Relaxed crystal structures

Gd2MgCu2 (P4/mbm), relaxed in PBE:
{"group": "P4/mbm", "cell": {"a": 7.702, "c": 3.759}, "sites": [["Gd", "4h", 0.1713, 0.6713, 0.5], ["Cu", "4g", 0.3788, 0.8788, 0], ["Mg", "2a", 0, 0, 0]]}

GdMgCuAu (F-43m), relaxed in PBE:
{"group": "F-43m", "cell": {"a": 6.87}, "sites": [["Gd", "4a", 0, 0, 0], ["Mg", "4b", 0.5, 0.5, 0.5], ["Au", "4c", 0.25, 0.25, 0.25], ["Cu", "4d", 0.75, 0.75, 0.75]]}

GdMgAgZn (F-43m), relaxed in PBE:
{"group": "F-43m", "cell": {"a": 6.981}, "sites": [["Gd", "4a", 0, 0, 0], ["Mg", "4b", 0.5, 0.5, 0.5], ["Ag", "4c", 0.25, 0.25, 0.25], ["Zn", "4d", 0.75, 0.75, 0.75]]}

Gd2Mg2PdAg3 (Pn-3m), relaxed in PBE:
{"group": "Pn-3m", "origin": 2, "cell": {"a": 7.004}, "sites": [["Gd", "4b", 0, 0, 0], ["Mg", "4c", 0.5, 0.5, 0.5], ["Pd", "2a", 0.25, 0.25, 0.25], ["Ag", "6d", 0.25, 0.75, 0.75]]}

Gd2Mg2CuAg3 (Pn-3m), relaxed in PBE:
{"group": "Pn-3m", "origin": 2, "cell": {"a": 6.992}, "sites": [["Gd", "4b", 0, 0, 0], ["Mg", "4c", 0.5, 0.5, 0.5], ["Cu", "2a", 0.25, 0.25, 0.25], ["Ag", "6d", 0.25, 0.75, 0.75]]}
